Relaxed structures from a DFT study of the gas-phase addition WO2Cl2 + Si2H6 → WO(SiH3O)(SiH3)Cl2

They can include metastable forms and fragments. Learned potentials proposed many of the starting structures.

A free molecule (2 Cl, 6 H, 2 O, 2 Si and 1 W atoms, singlet), relaxed in ωB97X-D3(BJ):
13
pbc="F F F"
W 1.246 0.874 0.462
Cl 1.88 0.332 2.617
Cl 3.292 0.083 -0.261
O 0.976 2.52 0.608
O 0.368 0.417 -1.096
Si -0.594 -0.557 -2.046
H -0.851 -1.819 -1.315
H 0.164 -0.813 -3.291
H -1.857 0.16 -2.327
Si -0.852 -0.126 1.529
H -1.19 0.493 2.829
H -2.009 0.013 0.598
H -0.571 -1.577 1.693
